Relaxed structures from a DFT study of 4H-SiC (P63mc) with Ga on 2.78% of the Si sites (1.3×10²¹ cm⁻³); periodic array of neutral dopants, site beside 4 C (hexagonal), at the undoped r2SCAN lattice

They can include metastable forms, forms that only their symmetry keeps from distorting, and reference structures, such as a clean host or a free molecule. Many lattices were held, and may come from another functional.

A doped cell (36 C, 1 Ga and 35 Si atoms), relaxed in r2SCAN on the undoped crystal's lattice:
72
Lattice="9.2335 0 0 -4.6167 7.9964 0 0 0 10.0772" pbc="T T T"
Ga 0 0 0.022
Si 3.077 0.003 0
Si 6.156 0.003 0
Si 1.541 2.663 0
Si 4.617 2.665 0.002
Si 7.692 2.663 0
Si 3.081 5.33 0
Si 6.153 5.33 0
C 3.075 -0.001 1.889
C 6.158 -0.001 1.889
C -1.537 2.663 1.889
C 1.537 2.663 1.889
C 4.617 2.665 1.888
C -3.079 5.334 1.889
C 0 5.331 1.884
C 3.079 5.334 1.889
C 0 0 2.002
Si 0 1.772 2.539
Si 3.077 1.776 2.519
Si 6.157 1.776 2.519
Si -1.54 4.442 2.516
Si 1.54 4.442 2.516
Si 4.617 4.444 2.519
Si -3.082 7.111 2.539
Si 0 7.109 2.516
Si 3.082 7.111 2.539
C 0 1.787 4.43
C 3.077 1.777 4.414
C 6.156 1.777 4.414
C -1.537 4.443 4.407
C 1.537 4.443 4.407
C 4.617 4.443 4.414
C -3.069 7.103 4.43
C 0 7.106 4.407
C 3.069 7.103 4.43
Si 0 0 5.042
Si -1.539 2.67 5.038
Si 1.539 2.67 5.038
Si 4.617 2.665 5.038
Si -3.074 5.329 5.038
Si 0 5.331 5.035
Si 3.074 5.329 5.038
Si -1.535 7.994 5.038
Si 1.535 7.994 5.038
C 0 0 6.933
C -1.54 2.672 6.919
C 1.54 2.672 6.919
C 4.617 2.665 6.928
C -3.073 5.326 6.919
C 0 5.331 6.923
C 3.073 5.326 6.919
C -1.532 7.994 6.919
C 1.532 7.994 6.919
Si 1.551 0.896 7.557
Si 4.617 0.888 7.561
Si 7.682 0.896 7.557
Si 0 3.553 7.555
Si 3.078 3.554 7.561
Si 6.156 3.554 7.561
Si -1.54 6.22 7.555
Si 1.54 6.22 7.555
Si 4.617 6.205 7.557
C 1.626 0.939 9.41
C 7.607 0.939 9.41
C 0 3.553 9.449
C 4.617 6.118 9.41
C -1.54 6.22 9.449
C 1.54 6.22 9.449
C 4.617 0.887 9.453
C 3.076 3.555 9.453
C 6.157 3.555 9.453
Si 0 5.331 10.075

A doped cell (36 C, 1 Ga and 35 Si atoms), relaxed in r2SCAN on the undoped crystal's lattice:
72
Lattice="9.2335 0 0 -4.6167 7.9964 0 0 0 10.0772" pbc="T T T"
Si 3.078 0.002 0
Si 1.541 2.664 0
Si 4.615 2.664 0
Si 7.695 2.663 0.002
Si 0.002 5.332 0.002
Si 6.154 5.332 0.002
C 0.088 0.051 1.846
C 6.068 0.051 1.846
C 3.078 5.23 1.846
C 3.078 0 1.887
C -1.539 2.665 1.889
C 1.539 2.665 1.887
C 4.617 2.665 1.887
C -3.078 5.331 1.889
C 0 5.331 1.889
Si 0.005 1.774 2.519
Si 3.078 1.777 2.52
Si 6.151 1.774 2.519
Si -1.539 4.442 2.521
Si 1.544 4.44 2.519
Si 4.612 4.44 2.519
Si -3.078 7.113 2.519
Si 0 7.113 2.519
Ga 3.078 7.108 2.536
C -0.001 1.775 4.413
C 3.078 1.777 4.412
C 6.156 1.775 4.413
C -1.539 4.442 4.414
C 1.541 4.444 4.413
C 4.615 4.444 4.413
C -3.08 7.109 4.413
C 0.002 7.109 4.413
C 3.078 7.108 4.521
Si 1.538 2.666 5.035
Si 4.618 2.666 5.035
Si 7.695 2.663 5.037
Si 0.002 5.332 5.037
Si 6.153 5.332 5.037
Si -1.539 7.995 5.035
Si 3.078 5.337 5.057
Si 1.544 7.994 5.057
Si 4.612 7.994 5.057
C 0.009 0.005 6.943
C 6.147 0.005 6.943
C -1.539 2.665 6.926
C 1.538 2.666 6.92
C 4.618 2.666 6.92
C -3.078 5.331 6.926
C 0.001 5.331 6.926
C 3.078 5.321 6.943
C -1.539 7.995 6.92
Si 1.545 0.892 7.557
Si 4.61 0.892 7.557
Si 7.695 0.889 7.563
Si 3.078 3.547 7.557
Si 0 3.554 7.556
Si 6.156 3.554 7.556
Si -1.539 6.22 7.556
Si 1.539 6.219 7.563
Si 4.617 6.219 7.563
C 1.549 0.894 9.439
C 4.607 0.894 9.439
C 3.078 3.542 9.439
C 7.695 0.89 9.454
C 0 3.554 9.451
C 6.155 3.554 9.451
C -1.539 6.22 9.451
C 1.538 6.219 9.454
C 4.618 6.219 9.454
Si 0.01 0.006 10.075
Si 6.146 0.006 10.075
Si 3.078 5.32 10.075
